Relaxed point defects in Rb2ZnO2 (Ibam)

Each is one defect in a periodic cell, named by the atoms that it adds and removes. Nearby atoms may have rearranged, and its site needn't be the most stable one. Unless it was free, the lattice is the bulk crystal's, which may come from another functional.

One O vacancy (O19Rb20Zn10, charge +2), loosely relaxed in r2SCAN:
49
Lattice="3.1226 -5.5118 8.2006 3.1226 5.5118 8.2006 -9.3679 -5.5118 2.7335" pbc="T T T"
Zn -0.14 -0.217 1.535
Rb -5.252 -3.789 2.739
Rb -2.354 -1.706 2.888
Zn 0.064 0.03 4.12
O -8.18 -6.459 5.405
O -1.023 -1.013 5.399
O -4.195 -4.491 5.481
Rb -0.968 -3.838 5.453
O 1.128 1.021 5.463
Rb -7.084 -3.795 5.557
Rb -4.084 -1.704 5.602
Zn -3.125 -5.518 6.848
Zn 0.012 -0.01 6.813
Rb -7.147 -7.201 8.175
O -2.016 -4.517 8.214
Rb 0.863 -3.813 8.179
Rb -2.15 -1.696 8.197
O -5.092 -0.955 8.243
O 1.086 -1.005 8.193
O -1.073 1.025 8.153
Rb 2.121 1.711 8.194
O 2.175 4.57 8.213
O -4.185 -6.528 8.25
Rb -5.268 -3.854 8.277
Zn -0.033 0.02 9.542
Zn -3.066 -5.524 9.584
Rb 2.098 -1.655 10.838
Rb -5.304 -7.088 10.935
O 2.141 -4.459 10.887
Rb -0.926 -3.799 10.942
Rb -4.002 -1.769 10.934
O -1.109 -0.987 10.915
O 1.014 1.05 10.916
Rb 4.015 1.694 10.933
O -2.036 -6.531 10.978
O -4.194 -4.516 10.957
Zn -3.092 -5.501 12.326
Zn -0.014 -0.006 12.305
Rb 3.861 -1.743 13.505
Rb 0.941 -3.842 13.612
O -4.204 -6.502 13.704
O -2.025 -4.49 13.692
Rb -2.164 -1.673 13.692
O 1.05 -1.031 13.662
O 5.197 1.015 13.729
Zn -3.134 -5.458 15.012
Rb -0.864 -3.793 16.319
Rb 2.232 -1.678 16.384
Zn -3.283 -5.759 17.598

One Rb vacancy (O20Rb19Zn10, charge -1), loosely relaxed in r2SCAN:
49
Lattice="3.1226 -5.5118 8.2006 3.1226 5.5118 8.2006 -9.3679 -5.5118 2.7335" pbc="T T T"
Zn -0.021 0.051 1.332
Rb -2.193 -1.64 2.726
Rb -5.391 -3.762 2.763
Zn 0.151 -0.129 4.119
O -8.3 -6.529 5.355
Rb -7.263 -3.763 5.42
Rb -0.846 -3.765 5.427
O -1.126 -0.989 5.415
O -4.178 -4.483 5.481
Rb -4.055 -1.645 5.451
O 1.166 0.933 5.486
Zn -3.027 -5.466 6.802
Zn 0.047 -0.102 6.793
O -3.988 -6.616 8.122
O -1.068 1.023 8.133
O -2.045 -4.483 8.249
Rb -5.32 -3.886 8.162
Rb -2.189 -1.709 8.183
O -5.154 -1.013 8.2
Rb 2.201 1.633 8.22
O 2.039 4.504 8.176
Rb 0.795 -3.907 8.277
O 0.889 -1.104 8.267
Rb -6.215 -7.387 9.619
Zn -3.149 -5.599 9.593
Zn -0.088 0.038 9.578
Rb 2.389 -1.596 10.607
O -5.186 -9.952 10.9
O -4.293 -4.588 10.895
O 1.052 1.031 10.903
O -1.996 -6.499 10.974
O 2.133 -4.47 10.964
Rb -1.057 -3.76 11.041
Rb -4.05 -1.7 10.969
O -1.191 -0.941 10.958
Rb 4.142 1.747 10.958
Zn -3.276 -5.639 12.269
Zn -0.005 -0.033 12.292
Rb 1.082 -3.759 13.543
O -2.129 -4.469 13.616
Rb 4.053 -1.692 13.626
O 1.19 -0.939 13.621
O 5.199 1.079 13.682
O -4.194 -6.528 13.764
Rb -2.398 -1.597 14.008
Zn -3.099 -5.457 15.049
Rb -0.788 -3.917 16.29
Rb 2.205 -1.698 16.404
Zn -3.117 -5.478 17.754

One Zn vacancy (O20Rb20Zn9, charge -2), relaxed in r2SCAN:
49
Lattice="3.1226 -5.5118 8.2006 3.1226 5.5118 8.2006 -9.3679 -5.5118 2.7335" pbc="T T T"
Rb -1.736 -1.502 2.444
Rb -5.336 -3.711 2.734
O 1.16 -1.207 3.105
Zn 0.044 -0.027 4.231
Rb -7.628 -4.055 5.095
Rb -3.863 -1.685 5.26
O -4.235 -4.461 5.496
O -1.119 -1.047 5.603
Rb -0.738 -3.8 5.723
O 1.12 0.906 5.675
Zn -3.118 -5.466 6.837
Zn -0.043 -0.111 6.956
O 1.969 4.307 7.835
Rb -5.5 -3.802 7.952
O -5.121 -1.044 8.067
O -4.21 -6.457 8.197
O -2.002 -4.461 8.177
Rb 2.232 1.586 8.153
Rb -7.158 -7.334 8.313
O -1.116 0.999 8.275
Rb -2.382 -1.687 8.411
O 1.031 -1.105 8.358
Rb 1.385 -4.057 8.578
Zn -3.119 -5.389 9.525
Zn -0.055 0.017 9.64
O -5.17 -9.819 10.545
O -1.993 -6.437 10.834
Rb -5.296 -7.088 10.903
O -4.165 -4.404 10.923
Rb -0.905 -3.71 10.937
O 1.045 1.108 10.95
Rb 2.175 -1.578 10.969
O -1.128 -0.926 11.039
Rb 4.013 1.586 10.986
Rb -4.508 -1.503 11.228
O 2.054 -4.31 11.328
Zn -3.064 -5.491 12.234
Zn 0.002 0.121 12.347
O -4.149 -6.613 13.518
O -2.001 -4.51 13.597
Rb 4.046 -1.823 13.56
Rb 0.954 -3.816 13.747
Rb -2.222 -1.678 13.677
O 1.094 -0.945 13.675
Zn -3.074 -5.614 14.919
O -4.238 -4.602 16.199
Rb -0.947 -3.812 16.327
Rb 2.227 -1.679 16.396
Zn -3.159 -5.536 17.642

One interstitial O atom (O21Rb20Zn10, charge -2), loosely relaxed in r2SCAN:
51
Lattice="3.1226 -5.5118 8.2006 3.1226 5.5118 8.2006 -9.3679 -5.5118 2.7335" pbc="T T T"
Zn 0.037 0.038 1.342
Rb -2.044 -1.873 2.746
Rb -5.361 -3.805 2.814
Zn 0.061 0.046 4.032
O -0.826 -1.214 5.238
O -8.105 -6.356 5.392
O -4.138 -4.38 5.495
Rb -7.127 -3.709 5.491
Rb -3.843 -1.506 5.46
O 0.999 1.104 5.461
Rb -0.818 -3.865 5.71
Zn -0.186 -0.047 6.754
Zn -3.182 -5.454 6.888
O -1.776 0.59 7.605
Rb -7.235 -7.154 8.192
O -5.177 -1.02 8.176
O 0.941 -1.025 8.165
Rb 2.159 1.651 8.235
O 2.143 4.501 8.173
O -4.359 -6.391 8.264
O -2.013 -4.569 8.269
Rb -5.422 -3.762 8.255
Rb 0.993 -3.836 8.274
Rb -2.321 -1.837 8.319
Zn -0.145 0.037 9.483
Zn -3.163 -5.495 9.596
O -0.089 1.866 9.573
Rb 2.175 -1.701 10.81
O -5.202 -9.915 10.901
Rb -5.343 -7.136 10.904
O 2.037 -4.518 10.877
O -4.186 -4.404 10.948
Rb -0.982 -3.842 10.889
O -2.147 -6.503 10.985
Rb -4.049 -1.616 10.995
O -0.992 -0.994 10.968
Rb 4.123 1.822 11.015
O 1.767 0.763 11.537
Zn -3.171 -5.479 12.33
Zn 0.174 0.064 12.326
Rb 0.868 -3.839 13.467
Rb 3.87 -1.537 13.635
O -4.25 -6.484 13.683
O -2.094 -4.45 13.663
Rb -2.098 -1.624 13.651
O 0.845 -1.154 13.828
Zn -3.125 -5.518 15.031
O -4.15 -4.457 16.41
Rb -0.964 -3.738 16.357
Rb 2.07 -1.814 16.354
Zn -3.097 -5.499 17.74

One interstitial Rb atom (O20Rb21Zn10, charge +1), relaxed in r2SCAN:
51
Lattice="3.1226 -5.5118 8.2006 3.1226 5.5118 8.2006 -9.3679 -5.5118 2.7335" pbc="T T T"
Zn 0.03 0.02 1.379
Rb -5.391 -3.82 2.663
Rb -1.724 -2.115 3.099
Zn 0.068 0.053 4.117
O -4.204 -4.445 5.449
Rb -7.125 -3.789 5.44
Rb -4.057 -1.709 5.415
O -8.257 -6.487 5.468
O -0.907 -1.115 5.489
O 1.087 1.066 5.478
Rb -0.797 -4.058 5.581
Zn -3.184 -5.456 6.811
Zn 0.038 0.015 6.843
Rb 1.311 -3.421 7.999
Rb -2.231 -1.718 8.133
Rb -7.123 -7.104 8.163
O -4.223 -6.489 8.194
O -2.025 -4.537 8.165
Rb -5.358 -3.79 8.219
O -5.164 -1.02 8.197
O 1.207 -0.856 8.214
O -1.166 0.852 8.181
O 2.121 4.47 8.194
Rb 2.276 1.694 8.261
Zn -3.144 -5.49 9.549
Rb 0.005 -5.656 9.556
Zn 0.006 -0.01 9.564
O -5.238 -9.943 10.924
O -2.11 -6.552 10.933
O -4.122 -4.431 10.937
Rb -4.098 -1.602 10.9
O -1.198 -0.854 10.911
O 1.177 0.85 10.948
Rb -5.258 -7.114 10.957
O 2.032 -4.538 10.962
Rb 2.243 -1.716 10.991
Rb -1.295 -3.421 11.128
Zn -3.106 -5.525 12.308
Zn -0.032 0.016 12.285
Rb 0.807 -4.06 13.548
O 0.913 -1.115 13.638
O -4.196 -6.533 13.661
O -2.079 -4.484 13.677
Rb -5.169 -3.821 13.693
Rb 4.061 -1.71 13.716
Rb -2.237 -1.595 13.695
Zn -3.121 -5.571 15.03
Rb 1.72 -2.114 16.031
O -4.158 -4.483 16.384
Rb -1.073 -3.823 16.368
Zn -3.131 -5.525 17.753

One interstitial Zn atom (O20Rb20Zn11, charge +2), loosely relaxed in r2SCAN:
51
Lattice="3.1226 -5.5118 8.2006 3.1226 5.5118 8.2006 -9.3679 -5.5118 2.7335" pbc="T T T"
Zn -0.286 0.025 1.361
O 0.837 -1.005 2.632
Rb -5.318 -3.616 2.719
Rb -2.02 -2.119 3.028
Zn -0.111 -0.097 4.077
O 0.886 1.062 5.32
Rb -7.172 -3.922 5.417
Rb -0.823 -4.067 5.489
Rb -4.028 -1.687 5.548
O -0.985 -1.171 5.508
O -4.053 -4.452 5.595
Zn -3.069 -5.615 6.835
Zn -0.026 0.016 6.816
Rb 1.084 -3.358 7.981
Rb -7.212 -7.155 8.133
Rb -5.36 -3.926 8.249
Rb -2.205 -1.855 8.227
O 1.231 -0.732 8.165
O -1.246 0.791 8.19
Rb 2.141 1.903 8.208
O -3.992 -6.513 8.294
O -1.462 -4.689 8.36
O -5.43 -1.118 8.355
Zn -2.873 -5.472 9.561
Zn -0.022 -5.526 9.565
Zn -0.025 0.019 9.56
O -1.48 -6.333 10.793
O 1.434 -4.701 10.776
Rb -5.28 -7.001 10.9
O -3.888 -4.43 10.897
Rb 2.173 -1.843 10.897
Rb -4.126 -1.496 10.947
O 1.201 0.783 10.931
O -5.515 -9.951 10.959
O -1.279 -0.737 10.953
Rb -1.113 -3.354 11.133
Zn -2.911 -5.462 12.278
Zn -0.02 0.003 12.303
O -3.982 -6.625 13.493
Rb 0.796 -4.057 13.635
Rb -5.235 -3.907 13.579
Rb 3.98 -1.687 13.581
O 0.942 -1.173 13.617
O 5.117 1.018 13.556
Rb -2.212 -1.646 13.717
O -2.028 -4.492 13.763
Zn -3.142 -5.598 15.024
Rb 1.976 -2.113 16.095
Rb -1.052 -3.903 16.464
O 4.557 -0.82 16.537
Zn -3.365 -5.462 17.773

Zn in place of one Rb atom (O20Rb19Zn11, charge +1), loosely relaxed in r2SCAN:
50
Lattice="3.1226 -5.5118 8.2006 3.1226 5.5118 8.2006 -9.3679 -5.5118 2.7335" pbc="T T T"
Zn -0.134 -0.02 1.333
O 0.847 -1.145 2.648
Rb -5.234 -3.881 2.737
Rb -2.193 -1.759 2.821
Zn -0.064 0.055 4.065
O -4.223 -4.551 5.34
Rb -7.167 -3.976 5.293
O 1.099 1.103 5.3
Rb -0.878 -3.858 5.497
Rb -4.011 -1.728 5.546
O -0.916 -1.021 5.591
Zn -3.24 -5.3 6.829
Zn 0.255 0.116 6.774
Rb -7.36 -7.317 7.88
O 1.743 -0.778 7.965
Rb -5.521 -3.563 8.05
Rb 1.127 -3.565 8.115
Rb -2.119 -1.518 8.234
O -2.367 -4.403 8.278
O -4.973 -0.855 8.281
O -0.671 1.042 8.256
Rb 2.134 2.081 8.309
O -4.801 -6.325 8.557
Zn -3.269 -5.543 9.612
Zn 0.249 0.06 9.637
Zn -5.812 -6.04 10.198
Rb 2.672 -1.812 10.509
O -2.107 -6.57 10.823
O -0.836 -1.107 10.815
O 1.935 -4.529 10.938
Rb -0.852 -3.95 10.896
Rb -4.059 -1.77 10.932
Rb 4.096 1.511 10.937
O -5.226 -10.058 10.974
O -4.568 -4.807 11.043
O 1.312 0.863 11.069
Zn -3.189 -5.82 12.302
Zn 0.141 -0.19 12.313
O -2.102 -4.563 13.516
Rb -2.125 -1.778 13.616
Rb 3.872 -1.61 13.563
O -3.977 -6.74 13.838
Rb 0.847 -3.919 13.813
O 0.861 -1.099 13.926
Zn -2.987 -5.495 15.057
O -4.169 -4.523 16.347
O 4.931 -0.818 16.312
Rb 2.184 -1.563 16.413
Rb -1.136 -3.521 16.725
Zn -3.152 -5.524 17.755
